Relaxed structures: P63/mmc Zr(10-10) on P42/nmc HfO2(001)

3 cells of Zr(10-10) on 4 of HfO2(001), with [0001] along [110]; the film is strained by +3.8% and −1.9% in the plane and −1.1% along its normal. The learned potential PET-MAD placed the film on the substrate, for up to three pairs of terminations. DFT then relaxed up to 6 Å on each side of the interface, with the rest of the substrate held and the rest of the film rigid, and the same atoms of each slab alone.

The interface (Hf28O56Zr30), relaxed in r2SCAN+rVV10:
114
Lattice="3.5642 3.5642 0 -7.1284 7.1284 0 0 0 44.8" pbc="T T F"
O -1.809 3.572 7.135
O 1.755 3.572 7.135
O -5.373 7.136 7.135
O -1.809 7.136 7.135
Hf 1.76 1.789 8.079
Hf -1.805 5.354 8.079
Hf 1.76 5.354 8.079
Hf -1.805 8.918 8.079
O -0.022 1.791 9.013
O -3.586 5.355 9.013
O -0.022 5.355 9.013
O -3.586 8.92 9.013
O -1.803 3.571 9.744
O 1.761 3.571 9.744
O -5.367 7.135 9.744
O -1.803 7.135 9.744
Hf -0.024 3.565 10.717
Hf 3.54 3.565 10.717
Hf -3.588 7.129 10.717
Hf -0.024 7.129 10.717
O -0.004 1.783 11.716
O -3.569 5.347 11.716
O -0.004 5.347 11.716
O -3.569 8.911 11.716
O -1.78 3.564 12.314
O 1.784 3.565 12.314
O -5.345 7.129 12.314
O -1.78 7.129 12.314
Hf -1.782 1.782 13.327
Hf 1.782 1.782 13.327
Hf -5.346 5.346 13.327
Hf -1.782 5.346 13.327
O 0 1.782 14.366
O -3.564 5.346 14.366
O 0 5.346 14.366
O -3.564 8.911 14.366
O -1.782 3.564 14.865
O 1.782 3.564 14.865
O -5.346 7.128 14.865
O -1.782 7.128 14.865
Hf 0 0 15.903
Hf -3.564 3.564 15.903
Hf 0 3.564 15.903
Hf -3.564 7.128 15.903
O 0 1.782 16.942
O -3.564 5.346 16.942
O 0 5.346 16.942
O -3.564 8.911 16.942
O -1.782 3.564 17.441
O 1.782 3.564 17.441
O -5.346 7.128 17.441
O -1.782 7.128 17.441
Hf -1.782 1.782 18.48
Hf 1.782 1.782 18.48
Hf -5.346 5.346 18.48
Hf -1.782 5.346 18.48
O -3.567 8.688 19.416
O -0.012 5.022 19.466
O -3.548 5.451 19.498
O -0.008 1.808 19.563
O -5.456 7.073 19.919
O 1.868 3.451 20.006
O -1.904 3.411 20.197
O -1.625 7.054 20.212
Hf -3.628 7.147 20.903
Hf 0.048 3.504 21.014
Hf 0.01 0.036 21.105
Hf -3.524 3.599 21.406
O -3.07 8.915 21.851
O -3.346 5.51 22.124
O -0.227 1.74 22.211
O -0.057 5.214 22.203
O -5.15 7.421 22.387
O 1.688 3.334 22.525
O -1.95 3.484 22.976
O -1.278 7.238 23.313
Hf -5.421 5.681 23.462
Hf 1.706 5.08 23.611
Hf -1.787 5.339 23.809
Hf 1.508 1.699 23.88
O -3.593 8.599 24.457
O -3.672 5.717 24.615
O -0.282 1.942 25.042
O 0.045 5.409 25.015
Zr -0.557 7.579 25.788
Zr -3.466 10.383 25.798
Zr -3.861 7.232 26.193
Zr -1.907 2.068 26.615
Zr 1.038 2.477 26.82
Zr -1.383 5.054 26.906
Zr -1.976 9.046 28.391
Zr -3.296 3.302 28.826
Zr 2.915 4.18 28.806
Zr -0.212 3.725 29.308
Zr -2.651 6.188 29.519
Zr -4.875 8.427 29.489
Zr 1.573 5.545 31.428
Zr -0.803 7.921 31.428
Zr -3.179 10.297 31.428
Zr 0.977 2.578 32.282
Zr -1.399 4.955 32.282
Zr -3.775 7.331 32.282
Zr 2.771 4.351 34.22
Zr 0.395 6.727 34.22
Zr -1.981 9.103 34.22
Zr -0.203 3.759 34.979
Zr -2.579 6.135 34.979
Zr -4.955 8.511 34.979
Zr 1.585 5.542 36.872
Zr -0.791 7.918 36.872
Zr -3.167 10.294 36.872
Zr 0.989 2.574 37.569
Zr -1.387 4.95 37.569
Zr -3.764 7.326 37.569

The strained slab of P63/mmc Zr(10-10) alone (Zr30), relaxed in r2SCAN+rVV10:
30
Lattice="3.5642 3.5642 0 -7.1284 7.1284 0 0 0 25.6" pbc="T T F"
Zr 1.535 5.449 6.9
Zr -0.841 7.825 6.9
Zr -3.218 10.202 6.9
Zr 0.94 2.479 7.716
Zr -1.436 4.855 7.716
Zr -3.812 7.231 7.716
Zr 2.722 4.261 9.615
Zr 0.346 6.637 9.615
Zr -2.031 9.013 9.615
Zr -0.249 3.667 10.444
Zr -2.626 6.044 10.444
Zr -5.002 8.42 10.444
Zr 1.534 5.448 12.373
Zr -0.842 7.825 12.373
Zr -3.219 10.201 12.373
Zr 0.937 2.482 13.227
Zr -1.439 4.858 13.227
Zr -3.815 7.234 13.227
Zr 2.731 4.254 15.165
Zr 0.355 6.631 15.165
Zr -2.021 9.007 15.165
Zr -0.242 3.662 15.924
Zr -2.618 6.038 15.924
Zr -4.995 8.414 15.924
Zr 1.545 5.445 17.817
Zr -0.831 7.821 17.817
Zr -3.207 10.198 17.817
Zr 0.949 2.477 18.514
Zr -1.427 4.853 18.514
Zr -3.803 7.229 18.514
